Relaxed surfaces of Sr8Ti7O24 (Aea2)

Miller indices refer to the conventional cell with roughly a = 5.6 Å, b = 61.7 Å, c = 5.5 Å. A slab's termination, or an adsorbate's site, needn't be the most stable one. Unless it was free, the lattice is the bulk crystal's, which may come from another functional.

A (151) slab (144 O, 48 Sr and 42 Ti atoms), relaxed in r2SCAN+U with the first 85 atoms held:
234
Lattice="7.8414 0 0 1.9365 32.3521 0 0 0 26.5824" pbc="T T F"
O 8.165 8.245 11.236
O 7.878 2.197 11.268
O 5.808 15.977 11.41
O 5.903 22.001 11.396
O 2.098 28.239 11.436
O 7.108 9.224 11.499
O 2 22.21 11.462
O 2.121 15.906 11.632
Sr 5.894 3.95 11.87
Sr 1.969 3.951 11.866
O 7.87 30.026 11.884
Sr 3.928 23.955 12.044
Sr 7.85 23.955 12.045
Ti 1.954 30.118 11.956
Ti 5.875 30.118 11.957
O 3.95 30.231 11.968
O 7.883 17.684 12.092
O 3.96 17.908 12.145
O 3.917 9.004 12.193
Sr 3.903 11.517 12.197
Sr 7.866 11.504 12.237
Ti 1.959 17.787 12.157
Ti 5.878 17.788 12.156
O 7.879 5.696 12.402
O 3.968 5.936 12.422
O 9.72 32.021 12.407
O 1.888 19.688 12.6
O 1.991 25.717 12.578
O 5.911 25.924 12.644
O 6.022 31.954 12.618
O 2.003 13.374 12.729
O 6.032 19.621 12.812
O 5.914 13.583 12.852
O 2.014 1.385 13.063
Ti 3.932 1.477 13.141
Ti 7.854 1.477 13.143
O 5.937 1.598 13.149
Sr 1.99 7.748 13.099
Sr 5.868 7.76 13.059
Sr 3.929 27.67 13.226
Sr 7.848 27.671 13.225
O 3.959 21.403 13.275
Ti 1.963 21.501 13.331
Ti 5.885 21.501 13.331
O 7.88 21.618 13.325
Sr 3.929 15.315 13.426
Sr 7.845 15.316 13.422
O 3.862 3.386 13.578
O 8.017 3.315 13.8
O 1.232 10.035 13.814
O 5.834 11.101 13.807
O 5.81 23.402 13.785
O 5.921 29.431 13.758
O 1.982 29.64 13.824
O 5.913 17.094 13.947
O 2.01 17.312 14.018
O 2.107 23.336 13.992
O 2.289 10.987 14.165
O 5.916 5.104 14.263
Ti 3.923 5.173 14.329
Ti 7.842 5.173 14.327
O 2.049 5.331 14.325
O 7.879 25.122 14.449
Sr 3.924 31.386 14.41
Sr 7.846 31.386 14.412
O 5.882 9.815 14.507
Ti 1.966 25.217 14.51
Ti 5.886 25.217 14.51
O 3.959 25.329 14.514
O 7.799 7.17 14.615
O 7.926 12.769 14.633
Sr 3.933 19.05 14.602
Sr 7.856 19.049 14.604
Ti 1.958 12.896 14.728
Ti 5.877 12.897 14.726
O 3.951 12.991 14.713
O 0.064 0.789 14.936
O 3.967 1.009 15.004
O 4.254 7.057 14.972
O 1.889 27.117 14.966
O 1.897 14.789 15.146
O 1.992 20.813 15.132
O 3.197 8.036 15.236
O 5.93 21.023 15.199
O 6.028 27.051 15.173
O 5.902 23.619 7.799
O 5.927 29.542 7.775
O 5.828 17.121 8.025
O 3.828 31.224 7.974
O 8.045 31.217 8.002
O 3.695 18.762 8.173
O 7.951 18.781 8.188
Ti 5.828 31.199 8.206
O 8.037 10.173 8.317
Sr 2.029 5.341 8.43
Sr 5.923 5.333 8.435
O 5.205 11.19 8.374
Ti 6.015 18.813 8.421
Ti 1.982 31.467 8.383
O 3.993 0.952 8.513
Sr 4.083 25.121 8.515
Sr 7.705 25.133 8.52
Sr 3.827 13.22 8.559
Ti 1.968 19.108 8.595
O 7.889 6.89 8.712
O 3.977 6.951 8.688
Sr 7.679 12.413 8.652
O 5.851 20.776 8.841
O 5.896 26.801 8.88
O 1.991 27.139 8.902
O 0.068 0.795 9.037
O 5.997 2.847 9.117
O 1.975 2.86 9.131
O 5.919 14.316 9.092
O 2.006 14.774 9.117
Sr 6.2 8.968 9.19
O 1.984 20.774 9.208
Sr 1.893 8.977 9.311
Ti 5.905 22.604 9.258
Ti 3.946 2.523 9.366
Sr 4.03 28.724 9.387
Sr 7.734 28.758 9.395
Ti 7.871 2.641 9.529
Sr 7.761 16.38 9.541
O 7.924 22.705 9.483
O 3.873 22.758 9.495
Sr 3.958 16.604 9.647
Ti 1.977 22.673 9.726
O 4.003 4.533 9.819
O 7.898 4.536 9.83
O 4.942 11.254 9.791
O 1.948 24.562 9.827
O 1.959 12.284 9.938
O 2.02 30.544 9.932
O 5.879 30.977 10.031
O 1.944 18.146 10.139
O 5.926 18.505 10.259
O 5.945 24.508 10.306
O 6.029 11.924 10.524
O 2.009 6.393 10.593
Ti 7.886 6.397 10.592
Ti 3.968 6.475 10.572
O 5.967 6.453 10.602
Sr 5.866 0.15 10.733
O 1.994 11.027 10.71
O 3.932 26.329 10.728
Ti 5.891 26.358 10.737
Ti 1.982 26.509 10.672
Sr 2.009 0.152 10.768
O 3.982 8.439 10.838
Sr 4.077 20.345 10.822
O 7.881 26.453 10.752
O 3.967 13.927 10.907
Ti 5.852 14.144 10.935
Ti 1.929 14.151 10.943
Sr 7.74 20.331 10.869
O 7.852 14.062 10.968
O 3.974 1.969 11.077
O 5.826 28.373 11.137
O 6.021 14.634 15.451
O 3.948 28.859 15.628
Sr 1.991 2.629 15.717
Sr 5.915 2.633 15.724
O 7.873 29.014 15.719
O 3.945 16.531 15.845
Sr 4.058 22.73 15.791
Sr 7.733 22.741 15.817
Ti 1.986 28.948 15.816
Ti 5.908 29.024 15.796
O 7.797 7.729 15.927
Sr 3.971 10.296 15.898
Sr 7.762 10.251 15.913
Ti 5.935 16.62 15.938
O 7.896 16.691 15.883
O 3.963 4.403 16.047
Ti 1.995 16.497 15.995
O 7.874 4.739 16.136
O 5.845 30.866 16.079
O 5.864 18.475 16.286
O 2.054 30.76 16.283
O 5.926 12.001 16.446
O 5.89 24.478 16.358
O 2.018 24.79 16.459
O 1.962 12.328 16.578
O 5.93 0.228 16.807
O 2.006 0.289 16.849
O 2.042 18.435 16.776
Ti 1.995 20.356 16.887
Sr 4.05 26.685 17.008
Sr 7.79 26.667 17.043
O 7.946 20.208 17.08
O 3.893 20.288 17.1
Ti 0.044 0.337 17.154
Ti 3.965 0.345 17.15
O 1.892 9.637 17.288
Sr 4.085 14.215 17.271
Ti 5.917 20.41 17.349
O 7.862 2.225 17.396
Sr 5.95 6.768 17.384
Sr 7.937 14.093 17.395
O 1.964 22.202 17.43
Sr 1.926 6.973 17.455
O 2.008 28.234 17.538
O 3.98 2.18 17.561
O 5.756 9.482 17.637
O 5.882 28.554 17.56
O 2.023 15.864 17.717
O 5.899 16.204 17.75
O 5.973 22.19 17.757
Ti 3.942 4.169 17.871
Ti 7.888 4.199 17.916
O 1.99 4.027 17.997
O 5.91 4.084 17.995
Ti 1.982 23.899 18.035
Sr 4.11 17.899 18.118
Sr 7.737 17.888 18.127
Sr 3.95 30.359 18.088
Sr 7.863 30.352 18.085
Ti 5.821 24.212 18.212
O 3.915 5.92 18.329
Ti 2.066 11.365 18.294
Ti 5.728 11.686 18.304
O 6.843 10.122 18.385
O 3.883 11.768 18.428
O 3.851 24.153 18.398
O 8.074 24.206 18.419
O 7.882 5.863 18.573
O 5.942 25.866 18.631
O 5.912 31.707 18.616
O 2.057 9.45 18.728
O 6.04 13.324 18.744
O 1.975 31.778 18.668
O 5.923 19.375 18.801
O 0.909 12.362 19.043

A (151) slab (144 O, 48 Sr and 42 Ti atoms), relaxed in r2SCAN+U with the first 84 atoms held:
234
Lattice="7.8414 0 0 1.9365 32.3521 0 0 0 26.4771" pbc="T T F"
O 1.897 14.789 11.214
O 1.992 20.813 11.201
O 6.028 27.051 11.241
O 3.197 8.036 11.304
O 5.93 21.023 11.267
O 6.052 14.718 11.436
Sr 1.983 2.762 11.675
Sr 5.899 2.763 11.671
O 3.959 28.838 11.689
Sr 3.939 22.767 11.85
Sr 7.858 22.767 11.849
Ti 1.964 28.93 11.762
Ti 5.884 28.931 11.761
O 7.88 29.043 11.772
O 3.972 16.496 11.897
O 7.89 16.72 11.95
O 7.847 7.816 11.997
Sr 3.955 10.316 12.042
Sr 7.833 10.329 12.001
Ti 1.967 16.6 11.96
Ti 5.889 16.599 11.962
O 3.968 4.508 12.207
O 7.898 4.749 12.227
O 5.809 30.833 12.212
O 5.819 18.5 12.405
O 5.921 24.529 12.383
O 2 24.736 12.448
O 2.111 30.766 12.423
O 5.933 12.187 12.534
O 2.121 18.433 12.617
O 2.003 12.395 12.657
O 5.944 0.197 12.868
Ti 0.021 0.289 12.946
Ti 3.943 0.289 12.947
Sr 1.957 6.573 12.864
Sr 5.92 6.56 12.904
O 2.026 0.411 12.954
Sr 3.937 26.483 13.03
Sr 7.859 26.482 13.031
O 7.89 20.215 13.08
Ti 1.974 20.313 13.136
Ti 5.894 20.314 13.135
O 3.969 20.43 13.13
Sr 3.934 14.129 13.227
Sr 7.859 14.127 13.231
O 7.793 2.198 13.383
O 4.105 2.128 13.605
O 5.162 8.847 13.619
O 1.923 9.913 13.612
O 1.899 22.214 13.59
O 2.01 28.243 13.563
O 5.912 28.452 13.629
O 2.002 15.906 13.752
O 5.94 16.124 13.823
O 6.037 22.148 13.797
O 6.219 9.799 13.97
O 2.005 3.916 14.068
Ti 3.931 3.986 14.132
Ti 7.853 3.985 14.134
O 5.98 4.143 14.13
Sr 3.935 30.198 14.217
Sr 7.854 30.198 14.214
O 1.971 8.627 14.312
O 3.968 23.934 14.253
Ti 1.975 24.029 14.315
Ti 5.896 24.029 14.315
O 7.889 24.141 14.319
O 3.888 5.982 14.42
O 4.015 11.581 14.438
Sr 3.945 17.861 14.409
Sr 7.863 17.862 14.407
Ti 1.965 11.709 14.531
Ti 5.888 11.709 14.532
O 7.881 11.803 14.518
O 5.931 31.954 14.741
O 8.184 5.869 14.777
O 5.82 25.929 14.771
O 1.993 32.173 14.809
O 5.922 19.625 14.937
O 7.127 6.848 15.041
O 5.827 13.601 14.951
O 2.019 19.835 15.004
O 2.117 25.863 14.978
O 2.14 13.531 15.173
O 3.972 29.788 7.666
O 7.888 29.775 7.654
O 1.936 15.952 7.81
O 7.642 17.646 7.919
O 4.038 17.681 7.952
Ti 1.98 30.245 8.006
Ti 5.91 30.168 8.044
O 3.992 8.989 8.055
Sr 2.013 4.215 8.215
Sr 5.946 4.188 8.207
Ti 2.073 17.618 8.211
O 1.987 31.97 8.228
Sr 7.764 12.048 8.399
Ti 5.901 17.95 8.36
Sr 3.929 24.132 8.431
Sr 7.896 24.115 8.424
O 3.993 5.639 8.505
O 7.89 5.692 8.486
O 5.942 31.847 8.529
Sr 3.702 11.257 8.589
O 1.946 19.739 8.63
O 1.993 25.785 8.609
O 5.919 25.887 8.701
O 2.039 1.553 8.764
O 5.941 1.593 8.793
O 2.008 13.139 8.904
O 5.958 13.606 8.914
Sr 5.73 7.875 9.037
O 5.919 19.651 8.982
Sr 2.223 7.891 9.082
Ti 3.94 1.446 9.193
Ti 7.873 1.433 9.161
O 1.327 10.217 9.179
O 3.972 21.66 9.183
O 7.845 21.697 9.198
Sr 3.85 15.103 9.37
Sr 3.938 27.539 9.377
Sr 7.856 27.524 9.359
Sr 7.876 15.349 9.498
Ti 1.994 21.312 9.455
Ti 5.91 21.458 9.545
O 7.943 3.238 9.61
O 3.958 3.257 9.573
O 5.927 29.356 9.628
O 5.901 11.081 9.723
O 5.89 23.402 9.745
O 1.995 29.65 9.683
O 2.015 23.377 9.845
O 5.893 17.033 9.906
O 1.991 17.391 10.022
O 5.932 5.113 10.387
O 2.045 5.236 10.392
Ti 3.977 5.229 10.429
Ti 7.882 5.339 10.427
O 2.037 10.733 10.383
O 5.907 9.811 10.486
Ti 1.983 25.225 10.637
O 7.88 25.179 10.559
O 3.957 25.272 10.577
Sr 7.835 31.344 10.644
O 7.845 7.24 10.652
O 7.887 12.762 10.708
Ti 5.918 25.24 10.651
Sr 3.93 31.342 10.652
O 0.052 0.736 10.79
Ti 1.934 12.923 10.799
O 3.951 12.883 10.756
Ti 5.867 12.953 10.8
Sr 3.909 18.952 10.824
Sr 7.898 18.99 10.81
O 3.957 0.901 10.875
O 4.251 7.099 10.927
O 1.927 27.151 10.936
O 7.876 27.653 15.411
O 3.96 27.835 15.486
Sr 1.968 1.424 15.625
Sr 5.937 1.434 15.613
O 7.899 15.271 15.608
O 3.984 6.568 15.744
Sr 3.863 9.08 15.746
Sr 7.898 9.143 15.742
O 3.981 15.483 15.724
Sr 3.969 21.412 15.738
Sr 7.871 21.41 15.737
Ti 5.914 27.747 15.667
Ti 1.989 27.764 15.679
O 7.911 3.234 15.815
Ti 5.948 15.413 15.849
Ti 2.025 15.467 15.849
O 3.942 3.611 15.923
O 1.924 29.646 15.859
O 2 23.255 16.041
O 5.995 29.611 16.003
O 1.93 17.305 16.051
O 5.92 23.471 16.114
O 2.019 10.84 16.225
O 5.88 11.098 16.35
O 6.035 17.208 16.259
O 3.959 31.372 16.586
O 7.87 31.442 16.632
O 3.974 18.963 16.795
O 7.889 19.057 16.84
Sr 2.032 5.438 16.873
Ti 5.914 31.427 16.943
Ti 1.984 31.507 16.982
O 5.833 8.454 17.12
Sr 8.003 13.143 17.101
Sr 3.964 25.392 17.11
Sr 7.872 25.391 17.122
O 3.965 1.058 17.175
Sr 5.927 5.84 17.226
Sr 4.044 13.026 17.183
Ti 2.012 19.099 17.153
Ti 5.927 19.093 17.176
O 0.071 1.009 17.325
O 1.869 8.322 17.399
O 5.908 20.954 17.414
O 5.924 27.251 17.391
O 1.978 27.377 17.43
O 2.033 20.923 17.54
O 5.988 14.714 17.559
O 1.96 15.003 17.597
Ti 3.908 2.84 17.744
O 2.048 2.959 17.698
O 5.923 2.961 17.687
Ti 7.794 3.027 17.674
O 3.964 22.78 17.947
O 7.884 22.77 17.939
Ti 1.994 22.89 17.889
Ti 5.92 22.917 17.921
Sr 3.942 29.151 17.909
Sr 7.881 29.163 17.908
O 7.905 4.771 18.059
Ti 5.997 10.207 18.101
Ti 1.82 10.548 18.1
Sr 3.976 16.787 18.141
Sr 7.89 16.81 18.142
O 2.923 8.964 18.175
O 7.82 10.608 18.204
O 2.007 24.569 18.429
O 1.997 30.531 18.439
O 3.966 4.819 18.493
O 2.15 12.17 18.531
O 5.904 30.573 18.46
O 5.993 8.295 18.566
O 2.022 18.123 18.625
O 5.923 24.541 18.572
O 5.918 18.191 18.691
O 4.854 11.227 18.827
O 3.992 3.836 19.444

A (191) slab (192 O, 64 Sr and 56 Ti atoms), relaxed in r2SCAN+U with the first 117 atoms held:
312
Lattice="7.8414 0 0 1.9174 35.5228 0 0 0 29.1307" pbc="T T F"
Sr 5.859 34.758 12.039
O 2.019 15.173 12.103
Sr 3.945 30.883 12.128
Sr 7.824 30.904 12.092
Sr 1.98 34.737 12.075
O 5.847 3.761 12.207
O 3.978 19.343 12.224
Ti 1.983 19.418 12.314
Ti 5.903 19.418 12.314
O 7.899 19.525 12.349
O 2.159 3.645 12.41
O 2.02 23.694 12.46
Sr 3.964 8.039 12.574
Sr 7.882 8.04 12.572
O 5.923 23.894 12.573
O 1.918 12.467 12.689
O 7.872 28.054 12.71
Ti 1.956 28.108 12.787
Ti 5.879 28.107 12.789
O 4.005 28.263 12.819
O 6.056 12.359 12.877
O 2.041 0.939 12.95
Sr 3.956 16.758 13.039
Sr 7.878 16.757 13.04
O 5.952 1.117 13.114
O 7.921 5.286 13.234
O 5.828 21.183 13.154
Ti 1.997 5.373 13.319
Ti 5.916 5.374 13.318
O 3.998 5.494 13.332
O 2.13 21.073 13.347
O 3.188 32.969 13.308
O 5.941 9.653 13.461
Sr 3.938 25.481 13.53
Sr 7.855 25.483 13.526
O 1.913 30 13.489
O 7.789 34.012 13.526
O 2.038 9.844 13.57
O 3.987 14.009 13.699
Ti 1.994 14.089 13.779
Ti 5.915 14.089 13.779
O 7.908 14.198 13.807
O 6.21 29.813 13.814
O 2.029 18.367 13.93
O 7.837 32.608 13.94
O 4.244 33.826 13.851
Sr 3.967 2.69 14.04
Sr 7.883 2.692 14.036
O 5.931 18.558 14.04
O 1.927 7.138 14.152
O 7.9 22.723 14.157
O 6.07 7.028 14.345
Ti 1.977 22.796 14.253
Ti 5.898 22.796 14.254
O 3.981 22.914 14.286
O 5.153 30.715 14.278
O 5.924 27.076 14.417
Sr 3.966 11.427 14.506
Sr 7.888 11.426 14.507
O 2.012 27.308 14.488
O 5.839 15.851 14.625
O 2.04 35.469 14.684
Ti 1.996 0.051 14.803
O 3.989 0.147 14.809
Ti 5.915 0.052 14.802
O 2.136 15.743 14.813
O 5.951 4.319 14.923
O 1.961 30.354 14.909
O 2.048 4.517 15.039
Sr 3.954 20.14 14.981
Sr 7.873 20.141 14.979
O 1.907 24.571 15.081
O 3.997 8.673 15.173
Ti 2.002 8.758 15.248
Ti 5.923 8.757 15.248
O 7.918 8.873 15.267
O 6.061 24.455 15.284
O 2.029 13.037 15.398
Sr 1.948 32.811 15.442
O 5.95 13.226 15.506
Sr 7.876 28.936 15.531
Sr 3.913 28.957 15.495
Sr 5.911 32.79 15.478
O 1.935 1.813 15.61
O 7.908 17.396 15.627
Ti 1.992 17.471 15.717
Ti 5.913 17.47 15.717
O 6.09 1.698 15.813
O 3.988 17.578 15.752
O 5.95 21.747 15.863
Sr 3.971 6.093 15.975
Sr 7.894 6.092 15.976
O 2.012 21.947 15.976
O 5.848 10.52 16.092
O 3.961 26.106 16.112
Ti 1.967 26.16 16.192
Ti 5.886 26.161 16.19
O 7.935 26.315 16.221
O 2.145 10.412 16.28
Sr 3.967 14.81 16.443
Sr 7.886 14.811 16.442
O 7.888 34.514 16.353
O 3.959 34.692 16.517
O 4.01 3.339 16.636
O 1.917 19.236 16.557
Ti 2.005 3.427 16.721
Ti 5.927 3.426 16.722
O 7.929 3.546 16.735
O 7.118 31.022 16.711
O 6.06 19.126 16.75
O 2.03 7.705 16.864
Sr 3.943 23.536 16.929
Sr 7.868 23.534 16.933
O 5.843 28.052 16.891
O 3.878 32.065 16.929
O 5.968 7.896 16.973
O 7.918 12.062 17.102
O 3.957 3.676 7.618
O 7.886 3.691 7.584
O 3.986 12.606 7.93
Sr 4.034 15.426 7.987
O 2.321 19.542 7.996
O 1.991 34.405 7.978
Ti 1.979 4.026 8.059
Ti 5.96 4.005 8.054
O 7.917 12.372 8.068
O 4.703 21.559 8.066
O 1.817 22.688 8.128
Sr 3.936 23.861 8.27
Sr 7.978 24.366 8.338
O 5.949 8.541 8.362
O 2.02 8.578 8.419
O 7.663 20.539 8.421
Ti 2.011 12.628 8.525
Ti 5.98 12.669 8.491
O 2.206 16.724 8.617
Sr 8.057 18.063 8.647
O 1.913 28.379 8.643
O 5.944 28.576 8.554
O 5.908 32.009 8.641
O 5.756 17.042 8.705
Ti 1.642 20.971 8.716
Sr 7.846 1.057 8.765
Sr 3.734 33.037 8.786
Sr 3.942 1.443 8.886
O 1.986 5.549 8.872
Sr 8.108 33.016 8.879
O 5.958 5.491 8.959
O 5.84 25.463 9.031
Ti 6.103 21.322 9.069
O 2.168 25.393 9.109
Sr 3.995 9.809 9.234
Sr 7.897 9.838 9.217
O 5.927 14.269 9.174
O 3.872 30.303 9.339
O 5.944 2.788 9.387
O 2.084 14.128 9.417
Ti 5.875 30.119 9.376
O 7.945 30.383 9.42
O 1.99 2.884 9.474
Ti 1.964 29.917 9.487
Sr 3.914 18.651 9.613
Ti 5.943 7.428 9.73
Sr 4.001 27.446 9.666
Ti 2.018 7.423 9.75
O 2.088 11.471 9.843
O 6.448 22.951 9.802
O 6.961 35.018 9.768
O 3.984 7.312 9.943
O 5.89 11.648 9.925
O 7.901 7.357 9.981
Sr 7.745 27.604 9.981
O 2 0.434 10.077
O 5.849 32.197 10.13
O 7.909 16.028 10.311
O 2.216 31.956 10.314
O 6.144 0.234 10.427
O 3.994 15.918 10.416
Ti 2.006 16.114 10.356
Ti 5.987 16.155 10.362
O 5.68 20.314 10.508
O 2.024 20.785 10.546
O 3.939 34.584 10.595
Sr 7.883 4.875 10.74
O 3.989 24.315 10.7
Sr 3.983 4.903 10.754
Ti 5.894 24.803 10.79
O 7.983 24.854 10.805
O 5.891 9.049 10.893
Ti 2.064 24.909 10.89
O 2.071 8.977 11.02
O 9.024 32.721 11.036
O 1.984 17.844 11.118
O 5.932 29.391 11.122
Sr 7.892 13.461 11.245
O 1.961 29.217 11.168
O 4.011 1.92 11.271
O 7.894 2.053 11.35
Sr 3.984 13.437 11.257
O 5.961 17.659 11.424
Ti 2.003 2.027 11.47
Ti 5.937 2.035 11.484
O 2.024 6.215 11.558
O 5.956 6.357 11.634
O 5.78 26.507 11.565
O 7.907 10.727 11.703
O 2.272 26.479 11.728
O 3.985 10.837 11.813
Sr 3.94 22.049 11.774
Sr 7.895 22.105 11.777
Ti 5.94 10.641 11.913
Ti 2.016 10.653 11.914
O 5.983 14.917 11.947
Ti 5.917 12.205 17.208
O 2.338 27.899 17.21
O 8.248 31.806 17.21
Ti 1.961 12.198 17.27
O 3.965 12.155 17.288
O 5.945 16.468 17.281
O 2.001 16.646 17.382
O 3.719 30.679 17.362
Sr 0.04 0.658 17.455
Sr 4.011 0.673 17.462
O 5.92 5.125 17.616
O 3.993 20.68 17.571
Ti 5.908 20.931 17.645
Ti 2 20.94 17.653
O 7.899 20.879 17.717
O 1.996 25.114 17.69
O 9.028 28.67 17.709
O 2.162 5.017 17.763
Sr 3.998 9.389 17.754
Sr 7.911 9.415 17.816
O 5.948 25.411 17.848
O 1.977 13.913 17.945
O 5.998 13.804 18.125
O 5.958 33.508 18.102
O 1.982 33.655 18.148
Ti 3.921 33.505 18.236
O 1.993 2.204 18.263
Sr 3.956 18.112 18.256
Sr 7.894 18.122 18.25
O 5.821 28.28 18.308
Ti 7.875 33.442 18.267
O 6.011 2.356 18.363
O 5.828 22.587 18.388
O 7.96 6.781 18.507
O 2.156 22.471 18.53
Ti 2.096 6.71 18.711
O 4.057 6.867 18.661
Ti 5.999 6.745 18.777
O 5.984 11.094 18.793
O 3.967 15.526 18.948
Sr 5.683 30.603 18.932
O 7.891 15.582 19.025
Sr 7.867 26.839 19.014
O 1.767 11.392 19.148
Sr 1.851 30.555 19.126
Sr 3.868 26.938 19.229
O 7.853 35.18 19.237
Ti 1.975 15.474 19.252
Ti 5.911 15.506 19.261
O 3.997 35.15 19.341
O 1.999 8.622 19.376
O 7.856 24.106 19.372
O 2.039 19.893 19.468
O 5.925 20.063 19.546
O 4.034 24.296 19.498
Sr 7.935 4.192 19.594
O 6.349 8.569 19.821
Ti 5.934 24.195 19.755
Ti 1.991 24.313 19.792
O 3.948 32.592 19.804
Sr 3.968 13.076 19.9
O 5.904 17.413 19.949
O 7.905 32.631 19.912
Ti 2.057 1.597 19.997
Ti 5.947 1.622 20.038
O 3.858 29.492 20.036
Sr 7.805 13.049 20.104
O 2.044 17.299 20.107
O 0.085 1.19 20.23
O 4.005 1.195 20.249
Sr 4.02 4.506 20.223
O 6.183 5.887 20.33
O 1.913 5.978 20.349
O 1.909 25.96 20.328
Ti 5.811 10.251 20.422
Sr 3.922 21.836 20.375
Sr 7.949 21.801 20.358
O 7.357 29.411 20.423
Ti 2.205 10.06 20.462
O 2.764 28.801 20.521
Sr 1.99 34.229 20.509
Sr 5.926 34.179 20.497
O 2.013 14.329 20.577
O 3.99 10.518 20.725
O 5.863 14.468 20.653
O 2.048 3.114 20.849
O 6.187 25.894 20.838
Ti 2.006 18.845 20.904
Ti 5.909 18.903 20.881
O 5.864 27.205 20.856
O 5.961 3.075 20.976
O 5.947 22.962 21.021
O 2.001 23.037 21.102
O 7.411 28.284 21.084
Sr 8.076 7.501 21.204
O 3.999 19.147 21.34
O 7.919 19.128 21.307
O 6.795 11.227 21.404
O 1.292 9.583 21.825
